Relaxed structures from a DFT study of Al on C's site next to As on C's site in C (Fd-3m)

They can include metastable forms and reference structures, such as a clean host or a free molecule. Learned potentials proposed many of the starting structures, and made any amorphous part.

A periodic cell (AlAsC254), relaxed in HSE06:
256
Lattice="-7.0907 7.0907 7.0907 7.0907 -7.0907 7.0907 7.0907 7.0907 -7.0907" pbc="T T T"
C 6.201 6.2 -6.198
C 7.087 5.32 -5.315
C 5.317 7.091 -5.315
C 6.201 4.431 -4.431
C 4.433 6.205 -4.43
C 7.084 3.546 -3.544
C 5.317 5.318 -3.546
C 3.551 7.097 -3.546
C 2.667 2.662 -2.657
C 4.433 4.428 -2.664
C 7.962 4.437 -2.655
C 2.671 6.214 -2.663
C 6.201 6.205 -2.662
C 4.434 7.979 -2.662
C 9.7 2.67 -2.614
C 3.548 1.773 -1.773
C 7.083 1.773 -1.77
C 5.317 3.539 -1.778
C 1.791 3.555 -1.766
C 3.55 5.314 -1.782
C 7.084 5.318 -1.775
C 5.318 7.088 -1.779
C 3.544 8.862 -1.779
C 10.582 1.758 -1.721
C 8.831 3.548 -1.745
C 2.664 0.889 -0.882
C 6.201 0.889 -0.887
C 4.432 2.657 -0.887
C 7.957 2.658 -0.869
C 2.668 4.433 -0.885
C 6.2 4.419 -0.896
C 0.888 6.211 -0.884
C 4.432 6.188 -0.905
C 2.653 7.973 -0.9
C 9.71 0.888 -0.846
C 0.932 2.667 -0.84
C 0.001 -0.001 0.006
C 3.547 0.004 -0.002
C 7.088 0.006 0.001
C 10.626 -0.006 0.019
C 1.796 1.776 0.024
C 5.316 1.773 0.001
C 8.84 1.771 0.024
C 3.549 3.543 0.002
C 7.081 3.54 0.004
C 0.006 3.555 0.019
C 1.772 5.315 0
C 5.319 5.294 -0.023
C 3.542 7.063 -0.032
C 1.741 8.862 -0.031
C 6.202 6.164 0.847
C 4.42 7.932 0.837
C 2.614 9.735 0.842
C 2.657 -0.881 0.885
C 6.208 -0.872 0.881
C 9.748 -0.888 0.896
C 0.89 0.889 0.892
C 4.432 0.889 0.887
C 7.967 0.89 0.899
C 11.519 0.885 0.895
C -0.885 2.662 0.895
C 2.671 2.658 0.899
C 6.199 2.657 0.89
C 9.746 2.658 0.894
C 0.887 4.433 0.896
C 4.432 4.424 0.883
C 7.978 4.422 0.885
C -0.891 6.214 0.899
C 2.653 6.193 0.881
C 0.872 7.973 0.881
C 0.881 11.524 0.885
C 3.413 8.745 1.641
C 5.332 7.039 1.72
C 3.545 -1.76 1.773
C 10.638 -1.775 1.777
C 7.118 -1.741 1.77
C 1.77 0.004 1.775
C 5.319 0.006 1.772
C 8.867 0.009 1.778
C -0.001 1.773 1.776
C 3.551 1.774 1.779
C 7.084 1.773 1.779
C 10.636 1.774 1.777
C -1.775 3.545 1.777
C 1.774 3.543 1.777
C 5.316 3.541 1.773
C 8.865 3.541 1.776
C -0.01 5.314 1.778
C 3.542 5.309 1.77
C 7.097 5.299 1.763
C -1.774 7.097 1.779
C 1.74 7.063 1.77
C -0.007 8.862 1.772
C -1.774 10.63 1.779
C 1.759 10.636 1.773
C 6.248 -2.61 2.648
C 2.609 7.932 2.648
C 9.757 -2.655 2.66
C 2.614 -2.614 2.674
C 0.87 -0.871 2.662
C 4.431 -0.877 2.659
C 7.993 -0.867 2.66
C -0.89 0.889 2.661
C 2.659 0.889 2.66
C 6.202 0.89 2.662
C 9.753 0.891 2.661
C -2.657 2.657 2.661
C 0.885 2.657 2.66
C 4.433 2.657 2.661
C 7.976 2.658 2.661
C -0.892 4.428 2.661
C 2.655 4.424 2.66
C 6.205 4.424 2.656
C -2.658 6.205 2.661
C 0.867 6.188 2.66
C 4.428 6.191 2.656
C -0.89 7.979 2.662
C -2.658 9.748 2.661
C 0.876 9.75 2.659
C 5.319 -1.756 3.547
C 1.741 -1.742 3.547
C 8.887 -1.75 3.547
C -0.008 0.008 3.544
C 3.544 0.006 3.547
C 7.093 0.007 3.546
C -1.773 1.773 3.545
C 1.773 1.773 3.544
C 5.317 1.774 3.545
C 8.863 1.774 3.545
C -3.54 3.539 3.545
C -0.006 3.539 3.545
C 3.545 3.541 3.544
C 7.09 3.542 3.545
C -1.774 5.318 3.545
C 1.749 5.294 3.547
C 5.314 5.306 3.542
C -3.543 7.091 3.545
C -0.007 7.088 3.546
C -1.774 8.864 3.545
C 1.755 8.862 3.547
C -3.542 10.636 3.544
C 7.142 -3.492 3.56
C 3.492 7.039 3.56
C 3.413 -3.414 3.664
C 8.017 -2.62 4.43
C 2.653 -0.872 4.436
C 6.208 -0.876 4.436
C 0.885 0.889 4.429
C 4.434 0.89 4.43
C 7.975 0.889 4.429
C -0.888 2.656 4.428
C 2.662 2.657 4.427
C 6.201 2.658 4.429
C 9.75 2.658 4.429
C -2.659 4.431 4.43
C 0.876 4.419 4.428
C 4.428 4.424 4.433
C 7.981 4.426 4.429
C -4.426 6.2 4.429
C -0.89 6.205 4.429
C 2.619 6.164 4.43
C 6.201 6.18 4.429
C -2.658 7.98 4.429
C 0.876 7.973 4.436
C -0.89 9.747 4.43
C 4.42 -2.61 4.476
C 6.364 -4.235 4.592
C 4.235 7.817 4.592
C 7.097 -1.757 5.325
C 3.542 -1.741 5.346
C 1.773 0.006 5.316
C 5.318 0.007 5.321
C 8.863 0.002 5.312
C 0.002 1.773 5.311
C 3.551 1.773 5.312
C 7.083 1.774 5.311
C -1.772 3.546 5.312
C 1.776 3.54 5.309
C 5.317 3.542 5.318
C 8.861 3.543 5.315
C -3.543 5.32 5.315
C -0.003 5.318 5.312
C 3.535 5.299 5.325
C 7.092 5.312 5.32
C -5.313 7.089 5.32
C -1.775 7.098 5.311
C 1.757 7.084 5.325
C 7.152 -5.271 5.38
C 5.332 -3.492 5.37
C 5.27 7.029 5.38
C 6.201 -6.201 6.229
C 4.428 -4.428 6.217
C 2.653 -2.654 6.216
C 6.202 -2.62 6.245
C 0.888 -0.888 6.198
C 4.432 -0.867 6.221
C -0.883 0.883 6.194
C 2.671 0.89 6.195
C 6.201 0.889 6.203
C -2.659 2.659 6.195
C 0.903 2.658 6.185
C 4.433 2.658 6.204
C 7.961 2.657 6.189
C -4.434 4.433 6.2
C -0.883 4.437 6.19
C 2.657 4.422 6.206
C 6.201 4.426 6.209
C -2.657 6.22 6.189
C 0.879 6.202 6.207
C 4.423 6.158 6.251
C 5.314 -5.314 7.103
C 3.542 -3.543 7.1
C 1.772 -1.772 7.094
C 5.319 -1.75 7.115
C 0.006 -0.007 7.075
C 3.55 0.009 7.095
C 7.084 0.002 7.091
C -1.772 1.771 7.074
C 1.796 1.771 7.068
C 5.317 1.774 7.091
C -3.546 3.545 7.078
C 0.027 3.548 7.059
C 3.548 3.541 7.093
C 7.087 3.543 7.089
C -5.319 5.318 7.091
C -1.772 5.349 7.06
C 1.775 5.319 7.09
C 5.314 5.294 7.115
C 0.926 0.888 7.938
C -0.842 2.67 7.928
C -2.645 4.477 7.932
C 4.432 -2.655 7.985
C 2.668 -0.888 7.976
C 4.433 0.891 7.981
C 2.666 2.658 7.974
C 6.201 2.658 7.978
C 0.897 4.437 7.972
C 4.433 4.419 7.99
C -1.655 3.677 8.732
C 0.051 1.758 8.81
C 3.549 -1.775 8.866
C 1.791 -0.006 8.854
C 3.549 1.774 8.864
C 1.781 3.548 8.861
C -0.727 0.726 9.554
C 0.932 -0.933 9.742
C 2.667 0.885 9.747
C 0.899 2.662 9.747
C 2.671 -2.672 9.751
As -2.63 2.63 9.779
C 1.796 -1.797 10.633
C 0.061 -0.062 10.589
C 1.784 1.776 10.633
Al -1.431 1.431 10.978
C 0.91 0.89 11.519
C 0.885 -0.885 13.294

A periodic cell (AlAsC254, charge +2), relaxed in DD-r2SCAN (17.3% exact exchange):
256
Lattice="-7.0916 7.0916 7.0916 7.0916 -7.0916 7.0916 7.0916 7.0916 -7.0916" pbc="T T T"
C 6.203 6.2 -6.199
C 7.094 5.314 -5.315
C 5.318 7.091 -5.315
C 6.204 4.431 -4.432
C 4.433 6.206 -4.432
C 7.086 3.545 -3.544
C 5.319 5.318 -3.549
C 3.551 7.098 -3.547
C 2.668 2.665 -2.659
C 4.434 4.429 -2.665
C 7.965 4.435 -2.654
C 2.67 6.216 -2.663
C 6.204 6.204 -2.664
C 4.434 7.979 -2.664
C 2.66 9.751 -2.66
C 9.688 2.673 -2.602
C 3.548 1.772 -1.772
C 7.08 1.772 -1.769
C 5.317 3.539 -1.779
C 1.79 3.563 -1.773
C 3.55 5.315 -1.785
C 7.085 5.318 -1.777
C 5.319 7.088 -1.783
C 3.545 8.863 -1.778
C 1.776 10.633 -1.769
C 10.558 1.772 -1.719
C 8.825 3.553 -1.742
C 2.664 0.888 -0.882
C 6.199 0.887 -0.886
C 0.916 2.69 -0.855
C 4.432 2.657 -0.887
C 7.955 2.659 -0.869
C 2.667 4.436 -0.886
C 6.2 4.42 -0.897
C 0.888 6.215 -0.884
C 4.432 6.188 -0.909
C 2.656 7.973 -0.899
C 9.705 0.884 -0.847
C 0.005 -0.006 0.01
C 3.549 -0.004 0.004
C 7.086 0.005 0.001
C 10.62 0 0.019
C 1.786 1.774 0.014
C 5.315 1.771 0.001
C 8.839 1.773 0.023
C 3.547 3.543 -0.001
C 7.079 3.54 0.004
C -0.001 3.563 0.019
C 1.77 5.316 -0.002
C 5.317 5.295 -0.025
C 3.537 7.06 -0.038
C 1.765 8.856 -0.006
C 0.003 10.633 0.004
C 6.207 6.166 0.842
C 4.417 7.921 0.824
C 2.663 -0.892 0.892
C 6.209 -0.874 0.884
C 9.747 -0.887 0.895
C 0.89 0.888 0.893
C 4.432 0.887 0.888
C 7.966 0.89 0.899
C 11.517 0.886 0.897
C -0.887 2.665 0.897
C 2.665 2.66 0.893
C 6.198 2.657 0.89
C 9.744 2.659 0.894
C 0.885 4.436 0.895
C 4.431 4.424 0.881
C 7.977 4.423 0.883
C -0.891 6.216 0.899
C 2.65 6.192 0.878
C 0.873 7.973 0.884
C 2.656 9.734 0.884
C -0.888 9.751 0.888
C 0.891 11.519 0.892
C 5.319 7.038 1.694
C 3.475 8.717 1.703
C 3.557 -1.781 1.786
C 10.639 -1.772 1.775
C 7.122 -1.735 1.766
C 1.776 -0.004 1.777
C 5.319 0.005 1.774
C 8.867 0.012 1.778
C -0.001 1.772 1.777
C 3.547 1.771 1.775
C 7.084 1.774 1.779
C 10.635 1.776 1.779
C -1.778 3.547 1.779
C 1.771 3.543 1.775
C 5.314 3.54 1.771
C 8.863 3.544 1.776
C -0.013 5.315 1.778
C 3.538 5.308 1.766
C 7.091 5.3 1.756
C -1.775 7.098 1.779
C 1.733 7.06 1.766
C -0.006 8.863 1.774
C -1.773 10.635 1.775
C 1.78 10.625 1.786
C 6.261 -2.597 2.645
C 2.596 7.921 2.645
C 2.656 -2.657 2.676
C 9.758 -2.654 2.659
C 0.885 -0.886 2.661
C 4.434 -0.879 2.663
C 7.994 -0.864 2.66
C -0.887 0.886 2.66
C 2.66 0.887 2.66
C 6.203 0.891 2.663
C 9.753 0.892 2.662
C -2.66 2.659 2.662
C 0.885 2.657 2.66
C 4.432 2.657 2.66
C 7.976 2.659 2.661
C -0.894 4.429 2.662
C 2.653 4.424 2.659
C 6.205 4.422 2.653
C -2.66 6.206 2.661
C 0.863 6.188 2.66
C 4.423 6.193 2.652
C -0.892 7.979 2.663
C 0.877 9.748 2.663
C -2.658 9.75 2.66
C 7.144 -3.467 3.547
C 5.321 -1.75 3.549
C 8.887 -1.748 3.545
C -0.001 0 3.544
C 3.545 0.005 3.547
C 7.094 0.01 3.547
C -1.773 1.772 3.545
C 1.773 1.771 3.543
C 5.318 1.774 3.547
C 8.864 1.776 3.547
C -3.544 3.543 3.547
C -0.007 3.539 3.545
C 3.543 3.54 3.542
C 7.091 3.542 3.546
C -1.777 5.318 3.547
C 1.747 5.295 3.545
C 5.306 5.301 3.534
C 3.466 7.038 3.547
C -3.543 7.091 3.546
C -0.012 7.088 3.547
C -1.775 8.864 3.547
C 1.749 8.861 3.549
C -3.541 10.639 3.542
C 1.765 -1.767 3.554
C 3.475 -3.476 3.694
C 8.016 -2.615 4.435
C 2.656 -0.874 4.437
C 6.209 -0.871 4.438
C 0.886 0.887 4.427
C 4.434 0.891 4.431
C 7.978 0.892 4.432
C -0.889 2.656 4.428
C 2.662 2.657 4.426
C 6.205 2.659 4.433
C -2.66 4.431 4.432
C 0.875 4.42 4.428
C 4.425 4.422 4.433
C 7.982 4.426 4.431
C -4.427 6.2 4.431
C -0.893 6.204 4.432
C 2.614 6.166 4.435
C 6.195 6.162 4.424
C -2.66 7.977 4.433
C 0.87 7.973 4.438
C -0.892 9.748 4.431
C 6.258 -4.192 4.486
C 4.417 -2.597 4.489
C 4.19 7.925 4.486
C 7.099 -1.751 5.327
C 1.773 0.005 5.314
C 5.319 0.01 5.323
C 8.864 0.005 5.313
C 0.003 1.772 5.308
C 3.551 1.774 5.312
C 7.091 1.774 5.319
C -1.773 3.545 5.314
C 1.776 3.54 5.307
C 5.318 3.542 5.319
C -3.543 5.314 5.323
C -0.006 5.318 5.313
C 3.528 5.3 5.319
C 7.097 5.308 5.325
C -5.309 7.085 5.325
C -1.776 7.091 5.319
C 1.75 7.083 5.327
C 7.149 -5.265 5.378
C 5.319 -3.467 5.372
C 3.537 -1.735 5.35
C 5.264 7.033 5.378
C 6.195 -6.197 6.249
C 4.423 -4.425 6.218
C 2.65 -2.651 6.218
C 6.207 -2.615 6.245
C 0.888 -0.889 6.195
C 4.432 -0.864 6.223
C -0.882 0.881 6.19
C 2.67 0.89 6.194
C 6.204 0.891 6.206
C -2.657 2.656 6.197
C 0.903 2.659 6.183
C 4.433 2.659 6.205
C 7.976 2.657 6.204
C -4.428 4.427 6.211
C -0.883 4.435 6.193
C 2.655 4.423 6.205
C 6.203 4.426 6.21
C -6.205 6.204 6.207
C -2.659 6.206 6.204
C 0.875 6.202 6.208
C 4.401 6.174 6.236
C 5.306 -5.307 7.109
C 3.538 -3.539 7.102
C 1.769 -1.771 7.095
C 5.317 -1.748 7.115
C 0.007 -0.008 7.07
C 3.55 0.012 7.096
C 7.085 0.004 7.093
C -1.771 1.77 7.069
C 1.795 1.773 7.067
C 5.319 1.776 7.093
C -3.534 3.533 7.1
C 3.548 3.544 7.091
C 0.03 3.553 7.053
C -5.314 5.312 7.098
C -1.766 5.325 7.085
C 1.775 5.321 7.089
C 5.316 5.305 7.106
C 0.925 0.884 7.934
C -0.83 2.673 7.916
C 4.431 -2.654 7.986
C 2.667 -0.887 7.975
C 4.434 0.892 7.982
C 2.666 2.659 7.973
C -2.644 4.435 7.976
C 0.899 4.441 7.97
C 4.431 4.426 7.985
C 1.79 0 8.848
C 0.052 1.772 8.786
C -1.626 3.615 8.795
C 3.547 -1.772 8.868
C 3.551 1.776 8.863
C 1.783 3.553 8.858
C -0.834 0.833 9.51
C 0.916 -0.917 9.72
C 2.668 0.886 9.745
C 0.898 2.667 9.743
C 2.665 -2.666 9.751
As -2.48 2.479 9.931
C 1.786 -1.787 10.636
C 0.058 -0.059 10.583
C 1.789 1.784 10.626
Al -1.192 1.191 11.22
C 0.929 0.895 11.515

A periodic cell (AlAsC254, charge +1, net moment 1 μB), relaxed in DD-r2SCAN (17.3% exact exchange):
256
Lattice="-7.0916 7.0916 7.0916 7.0916 -7.0916 7.0916 7.0916 7.0916 -7.0916" pbc="T T T"
C 6.202 6.201 -6.2
C 7.091 5.318 -5.316
C 5.318 7.092 -5.315
C 6.203 4.431 -4.432
C 4.433 6.206 -4.431
C 7.085 3.546 -3.545
C 5.319 5.318 -3.548
C 3.551 7.098 -3.546
C 2.668 2.664 -2.658
C 4.433 4.429 -2.665
C 7.964 4.436 -2.655
C 2.671 6.216 -2.663
C 6.203 6.205 -2.664
C 4.434 7.979 -2.663
C 2.659 9.751 -2.66
C 9.695 2.67 -2.607
C 3.548 1.773 -1.773
C 7.081 1.772 -1.769
C 5.317 3.539 -1.779
C 1.791 3.56 -1.769
C 3.551 5.315 -1.783
C 7.085 5.317 -1.777
C 5.318 7.088 -1.782
C 3.545 8.863 -1.778
C 1.773 10.635 -1.773
C 10.569 1.764 -1.718
C 8.829 3.55 -1.743
C 2.663 0.889 -0.883
C 6.2 0.887 -0.886
C 4.432 2.657 -0.887
C 7.956 2.658 -0.869
C 2.668 4.435 -0.886
C 6.2 4.419 -0.897
C 0.888 6.214 -0.884
C 4.432 6.188 -0.907
C 2.655 7.974 -0.899
C 9.706 0.887 -0.844
C 0.924 2.68 -0.848
C 0.001 -0.003 0.006
C 3.547 0 0.001
C 7.087 0.005 0.001
C 10.622 -0.003 0.02
C 1.79 1.776 0.018
C 5.315 1.772 0.001
C 8.839 1.772 0.025
C 3.548 3.543 0.001
C 7.08 3.54 0.004
C 0.002 3.56 0.02
C 1.771 5.316 -0.001
C 5.318 5.294 -0.025
C 3.541 7.062 -0.035
C 1.755 8.86 -0.017
C -0.001 10.635 0.001
C 6.204 6.163 0.843
C 4.42 7.926 0.831
C 2.66 -0.887 0.888
C 6.208 -0.874 0.883
C 9.747 -0.887 0.896
C 0.889 0.889 0.892
C 4.431 0.888 0.888
C 7.966 0.89 0.9
C 11.518 0.886 0.896
C -0.887 2.664 0.896
C 2.667 2.659 0.896
C 6.198 2.657 0.89
C 9.745 2.659 0.895
C 0.886 4.435 0.896
C 4.432 4.424 0.882
C 7.978 4.423 0.884
C -0.891 6.216 0.9
C 2.652 6.193 0.88
C 0.873 7.974 0.883
C 2.636 9.735 0.865
C -0.889 9.751 0.888
C 0.886 11.522 0.888
C 5.327 7.037 1.706
C 3.447 8.732 1.675
C 3.551 -1.771 1.78
C 10.639 -1.774 1.776
C 7.12 -1.738 1.769
C 1.773 0 1.776
C 5.319 0.005 1.773
C 8.867 0.01 1.779
C -0.001 1.773 1.776
C 3.549 1.773 1.777
C 7.084 1.773 1.78
C 10.635 1.775 1.779
C -1.777 3.547 1.779
C 1.773 3.543 1.776
C 5.315 3.54 1.772
C 8.864 3.542 1.776
C -0.012 5.315 1.779
C 3.54 5.308 1.768
C 7.094 5.299 1.759
C -1.775 7.098 1.78
C 1.737 7.062 1.769
C -0.006 8.863 1.773
C -1.774 10.633 1.777
C 1.77 10.631 1.78
C 6.256 -2.604 2.648
C 2.603 7.926 2.648
C 9.758 -2.655 2.66
C 2.636 -2.638 2.676
C 0.878 -0.879 2.661
C 4.433 -0.878 2.661
C 7.994 -0.866 2.661
C -0.889 0.887 2.66
C 2.659 0.888 2.66
C 6.203 0.89 2.663
C 9.754 0.892 2.662
C -2.659 2.658 2.662
C 0.885 2.657 2.66
C 4.432 2.657 2.661
C 7.976 2.658 2.662
C -0.893 4.429 2.662
C 2.653 4.424 2.66
C 6.205 4.423 2.654
C -2.66 6.206 2.662
C 0.864 6.188 2.661
C 4.425 6.191 2.653
C -0.892 7.979 2.663
C -2.658 9.75 2.661
C 0.877 9.749 2.661
C 5.321 -1.753 3.549
C 8.888 -1.748 3.547
C -0.004 0.003 3.544
C 3.545 0.005 3.547
C 7.094 0.009 3.547
C -1.774 1.772 3.545
C 1.772 1.772 3.544
C 5.318 1.774 3.546
C 8.864 1.775 3.547
C -3.543 3.542 3.546
C -0.008 3.539 3.545
C 3.544 3.54 3.543
C 7.091 3.542 3.546
C -1.776 5.318 3.547
C 1.747 5.294 3.547
C 5.309 5.304 3.537
C -3.544 7.092 3.546
C -0.01 7.088 3.547
C -1.775 8.864 3.546
C 1.752 8.861 3.549
C -3.541 10.638 3.543
C 7.145 -3.478 3.555
C 1.755 -1.756 3.55
C 3.477 7.037 3.555
C 3.447 -3.448 3.679
C 8.019 -2.616 4.432
C 2.655 -0.874 4.437
C 6.209 -0.873 4.437
C 0.886 0.887 4.428
C 4.434 0.89 4.431
C 7.977 0.891 4.431
C -0.889 2.656 4.428
C 2.662 2.657 4.427
C 6.203 2.658 4.431
C -2.66 4.431 4.431
C 0.874 4.419 4.429
C 4.426 4.423 4.433
C 7.981 4.427 4.43
C -4.428 6.201 4.43
C -0.892 6.205 4.431
C 2.614 6.163 4.432
C 6.195 6.173 4.424
C -2.66 7.979 4.431
C 0.872 7.973 4.437
C -0.892 9.748 4.431
C 6.318 -4.208 4.546
C 4.42 -2.604 4.484
C 4.207 7.864 4.546
C 7.099 -1.753 5.327
C 3.541 -1.738 5.348
C 1.773 0.005 5.315
C 5.318 0.009 5.322
C 8.865 0.004 5.314
C 0.002 1.772 5.31
C 3.551 1.773 5.312
C 7.087 1.775 5.316
C -1.773 3.546 5.314
C 1.776 3.54 5.308
C 5.318 3.542 5.319
C -3.544 5.318 5.319
C -0.005 5.317 5.314
C 3.531 5.299 5.322
C 7.093 5.313 5.321
C -5.314 7.089 5.321
C -1.776 7.095 5.316
C 1.752 7.083 5.327
C 7.148 -5.261 5.376
C 5.327 -3.478 5.373
C 5.26 7.034 5.376
C 6.195 -6.197 6.237
C 4.425 -4.426 6.219
C 2.652 -2.653 6.218
C 6.204 -2.616 6.247
C 0.888 -0.889 6.196
C 4.432 -0.866 6.223
C -0.883 0.881 6.192
C 2.671 0.89 6.194
C 6.203 0.891 6.205
C -2.659 2.657 6.197
C 0.903 2.658 6.184
C 4.433 2.658 6.205
C 7.97 2.657 6.198
C -4.432 4.43 6.206
C -0.883 4.436 6.192
C 2.656 4.423 6.206
C 6.202 4.427 6.209
C -2.659 6.212 6.198
C 0.876 6.202 6.208
C 4.411 6.167 6.244
C 5.309 -5.31 7.107
C 3.54 -3.541 7.102
C 1.771 -1.772 7.095
C 5.318 -1.748 7.116
C 0.007 -0.008 7.072
C 3.551 0.01 7.096
C 7.085 0.004 7.093
C -1.771 1.77 7.072
C 1.797 1.772 7.067
C 5.319 1.775 7.092
C -3.54 3.539 7.09
C 0.029 3.55 7.057
C 3.548 3.542 7.092
C -5.317 5.316 7.094
C -1.77 5.336 7.075
C 1.775 5.32 7.09
C 5.314 5.301 7.11
C 0.927 0.887 7.934
C -0.836 2.67 7.923
C 4.432 -2.654 7.986
C 2.668 -0.887 7.976
C 4.433 0.892 7.982
C 2.667 2.659 7.973
C 0.898 4.439 7.971
C 4.432 4.423 7.987
C -2.644 4.454 7.956
C 0.053 1.764 8.797
C -1.641 3.643 8.767
C 3.548 -1.774 8.868
C 1.791 -0.003 8.85
C 3.55 1.775 8.864
C 1.782 3.551 8.86
C -0.774 0.772 9.527
C 0.924 -0.925 9.731
C 2.668 0.886 9.746
C 0.899 2.666 9.745
C 2.667 -2.669 9.752
As -2.554 2.553 9.857
C 1.79 -1.791 10.634
C 0.056 -0.057 10.58
C 1.787 1.781 10.629
Al -1.291 1.289 11.121
C 0.917 0.895 11.515
C 0.884 -0.886 13.296
